Relaxed structures: Ta2Mo9

Shear strain was applied to Ta2Mo9 between [001] and [010]. The strain is the decrease of the right angle between them, in hundredths of a radian. Indices refer to the conventional cell of the ordered crystal (C2/m). On the cubic axes of the simpler crystal in which Mo and Ta aren't told apart, [001] is of the type <210> and [010] is of the type <100>. Only the atoms relaxed in the strained cells.

Ta2Mo9 (C2/m), relaxed in PBEsol (VASP):
{"group": "C2/m", "cell": {"a": 16.099, "b": 3.153, "c": 7.06, "beta": 105.14}, "sites": [["Mo", "2a", 0, 0, 0], ["Mo", "4i", 0.0464, 0.5, 0.7339], ["Mo", "4i", 0.1381, 0.5, 0.1796], ["Mo", "4i", 0.1815, 0, 0.9101], ["Mo", "4i", 0.2291, 0.5, 0.639], ["Ta", "4i", 0.091, 0, 0.4552]]}

Ta2Mo9 (C2/m), +0.75% shear strain between [001] and [010], relaxed in r2SCAN (VASP):
{"group": "P-1", "cell": {"a": 3.176, "b": 7.11, "c": 8.26, "alpha": 104.76, "beta": 100.97, "gamma": 90.43}, "sites": [["Mo", "1a", 0, 0, 0], ["Mo", "2i", 0.1814, 0.9098, 0.363], ["Mo", "2i", 0.271, 0.361, 0.5415], ["Mo", "2i", 0.3621, 0.8206, 0.7238], ["Mo", "2i", 0.4534, 0.2658, 0.907], ["Ta", "2i", 0.091, 0.4552, 0.1817]]}

Ta2Mo9 (C2/m), +0.75% shear strain between [001] and [010], relaxed in PBEsol (VASP):
{"group": "P-1", "cell": {"a": 3.153, "b": 7.06, "c": 8.199, "alpha": 104.77, "beta": 100.97, "gamma": 90.43}, "sites": [["Mo", "1a", 0, 0, 0], ["Mo", "2i", 0.1813, 0.9101, 0.3631], ["Mo", "2i", 0.2711, 0.361, 0.5418], ["Mo", "2i", 0.3621, 0.8204, 0.7239], ["Mo", "2i", 0.4535, 0.2661, 0.9071], ["Ta", "2i", 0.091, 0.4552, 0.1819]]}

Ta2Mo9 (C2/m), +1.5% shear strain between [001] and [010], relaxed in r2SCAN (VASP):
{"group": "P-1", "cell": {"a": 3.176, "b": 7.11, "c": 8.257, "alpha": 104.68, "beta": 100.87, "gamma": 90.86}, "sites": [["Mo", "1a", 0, 0, 0], ["Mo", "2i", 0.1812, 0.9098, 0.363], ["Mo", "2i", 0.2712, 0.361, 0.5415], ["Mo", "2i", 0.3622, 0.8206, 0.7238], ["Mo", "2i", 0.4534, 0.2658, 0.907], ["Ta", "2i", 0.091, 0.4552, 0.1817]]}

Ta2Mo9 (C2/m), +1.5% shear strain between [001] and [010], relaxed in PBEsol (VASP):
{"group": "P-1", "cell": {"a": 3.153, "b": 7.06, "c": 8.196, "alpha": 104.7, "beta": 100.87, "gamma": 90.86}, "sites": [["Mo", "1a", 0, 0, 0], ["Mo", "2i", 0.1812, 0.91, 0.363], ["Mo", "2i", 0.2712, 0.361, 0.5418], ["Mo", "2i", 0.3622, 0.8204, 0.7239], ["Mo", "2i", 0.4534, 0.2661, 0.9071], ["Ta", "2i", 0.0911, 0.4552, 0.1819]]}

Ta2Mo9 (C2/m), +2.25% shear strain between [001] and [010], relaxed in r2SCAN (VASP):
{"group": "P-1", "cell": {"a": 3.176, "b": 7.111, "c": 8.254, "alpha": 104.6, "beta": 100.76, "gamma": 91.29}, "sites": [["Mo", "1a", 0, 0, 0], ["Mo", "2i", 0.181, 0.9098, 0.363], ["Mo", "2i", 0.2714, 0.361, 0.5415], ["Mo", "2i", 0.3623, 0.8206, 0.7239], ["Mo", "2i", 0.4534, 0.2658, 0.907], ["Ta", "2i", 0.0911, 0.4552, 0.1817]]}

Ta2Mo9 (C2/m), +2.25% shear strain between [001] and [010], relaxed in PBEsol (VASP):
{"group": "P-1", "cell": {"a": 3.154, "b": 7.06, "c": 8.193, "alpha": 104.62, "beta": 100.76, "gamma": 91.29}, "sites": [["Mo", "1a", 0, 0, 0], ["Mo", "2i", 0.181, 0.91, 0.363], ["Mo", "2i", 0.2714, 0.361, 0.5418], ["Mo", "2i", 0.3623, 0.8204, 0.7239], ["Mo", "2i", 0.4534, 0.2662, 0.9071], ["Ta", "2i", 0.0911, 0.4551, 0.1819]]}
